Relaxed point defects in BaLaOF2H (P21/m)

Each is one defect in a periodic cell, named by the atoms that it adds and removes. Nearby atoms may have rearranged, and its site needn't be the most stable one. Unless it was free, the lattice is the bulk crystal's, which may come from another functional.

K in place of one Ba atom (Ba7F16H8KLa8O8, charge -1), loosely relaxed in r2SCAN+rVV10:
48
Lattice="-6.3163 0 7.6012 6.724 0 7.6306 -6.5201 7.8604 -0.0147" pbc="T T T"
F -1.052 0.985 0.772
Ba -4.885 4.989 0.915
F -3.062 3.013 1.33
H -6.322 6.797 2.644
La -1.692 0.98 3.111
La -1.752 4.936 3.089
O -4.097 4.912 3.392
O -2.214 2.959 4.214
O -8.739 6.872 4.204
O -2.238 6.893 4.238
La -4.549 2.933 4.504
La -4.582 6.879 4.505
H -6.592 4.904 5.023
H -0.066 4.93 5.038
H -0.061 0.991 5.079
F -3.244 0.992 6.153
F 3.243 0.983 6.286
F -3.263 4.92 6.259
Ba -7.918 2.926 6.679
Ba -1.451 2.955 6.703
Ba -7.973 6.878 6.689
Ba -1.398 6.904 6.694
F -5.296 2.941 6.825
F 1.199 2.979 6.891
F -5.326 6.857 6.879
F -0.782 0.987 8.329
F -7.301 4.902 8.323
F -0.776 4.931 8.332
K -4.683 0.987 8.468
Ba 1.852 0.988 8.531
Ba -4.679 4.849 8.53
F -2.857 6.82 8.945
F -2.723 3.017 9.047
F -9.24 6.834 9.037
H 0.465 2.955 10.185
H -6.059 6.874 10.17
H -6.121 3.033 10.256
La -1.636 0.984 10.664
La -1.553 4.897 10.695
O -3.934 0.982 11.026
O 2.676 0.989 10.968
O -3.897 4.917 11.012
O -2.036 2.942 11.853
La -4.376 2.947 12.118
La -4.348 6.906 12.109
H 0.156 0.984 12.569
F -3.049 4.907 13.887
F -5.085 6.895 14.436

K in place of one Ba atom (Ba7F16H8KLa8O8, charge +1), loosely relaxed in r2SCAN+rVV10:
48
Lattice="-6.3163 0 7.6012 6.724 0 7.6306 -6.5201 7.8604 -0.0147" pbc="T T T"
F -0.876 1.129 0.862
Ba -4.931 5.061 0.939
F -3.148 3.061 1.275
H -6.117 7.19 2.718
H 1.371 0.574 2.924
La -1.797 0.916 3.108
La -1.844 5.075 3.087
O -4.152 4.988 3.441
O -2.15 3.011 4.076
O -8.81 6.805 4.175
O -2.319 7.042 4.253
La -4.552 2.934 4.458
La -4.587 6.843 4.696
H -6.621 4.938 5.01
H -0.103 4.982 4.995
H -0.057 1.046 5.061
F -3.189 1.044 5.986
F 3.102 1.072 6.223
F -3.245 5.115 6.213
Ba -7.875 2.96 6.71
Ba -1.504 3.037 6.665
Ba -8.037 6.861 6.692
Ba -1.361 7.036 6.731
F -5.216 3.039 6.786
F 1.072 3.082 6.992
F -5.421 6.885 6.95
K -4.517 1.035 8.195
F -0.883 1.027 8.275
F -7.214 4.835 8.436
F -0.828 5.046 8.382
Ba 1.753 1.059 8.51
Ba -4.609 4.939 8.475
F -2.861 6.976 8.945
F -2.713 3.053 9.045
F -9.249 6.86 9.05
H 0.373 2.972 10.238
H -6.156 6.949 10.19
La -1.626 1.025 10.596
La -1.621 4.84 10.707
O 2.609 0.992 10.947
O -4.185 1.108 10.871
O -4.017 4.833 11.001
O -2.103 2.888 11.872
La -4.429 6.899 12.066
La -4.347 3.033 12.364
H 0.152 1.032 12.557
F -3.115 4.799 13.863
F -5.05 6.91 14.389

K in place of one Ba atom (Ba7F16H8KLa8O8, atomic moments summing to 0.3 μB), loosely relaxed in r2SCAN+rVV10:
48
Lattice="-6.3163 0 7.6012 6.724 0 7.6306 -6.5201 7.8604 -0.0147" pbc="T T T"
F -1.032 1.05 0.77
Ba -4.888 5.067 0.918
F -3.113 3.067 1.311
H -6.121 7.204 2.708
H 1.419 0.589 2.969
La -1.734 1.018 3.102
La -1.8 4.999 3.069
O -4.153 4.976 3.416
O -2.246 3.024 4.185
O -8.746 6.883 4.162
O -2.274 6.968 4.245
La -4.581 2.942 4.465
La -4.55 6.802 4.698
H -6.622 4.945 4.996
H -0.085 4.976 5.027
H -0.059 1.046 5.093
F -3.247 1.043 6.057
F 3.142 0.989 6.215
F -3.302 5.063 6.248
Ba -7.943 2.96 6.677
Ba -1.483 3.029 6.698
Ba -8.022 6.918 6.683
Ba -1.378 6.968 6.716
F -5.308 3.029 6.771
F 1.139 3.067 6.95
F -5.412 6.864 6.957
F -0.827 1.039 8.305
K -4.62 1.076 8.259
F -7.342 4.932 8.322
F -0.772 5.018 8.383
Ba 1.807 1.036 8.503
Ba -4.714 4.885 8.538
F -2.889 6.873 8.929
F -2.74 3.059 9.032
F -9.256 6.918 9.043
H 0.396 2.965 10.212
H -6.12 6.939 10.197
La -1.611 0.996 10.618
La -1.609 4.884 10.699
O -4.083 1.011 10.936
O 2.635 1.015 10.939
O -3.93 4.933 11.023
O -2.111 2.901 11.831
La -4.368 6.951 12.089
La -4.409 3.06 12.24
H 0.135 1.025 12.548
F -3.102 4.894 13.84
F -5.07 6.937 14.411
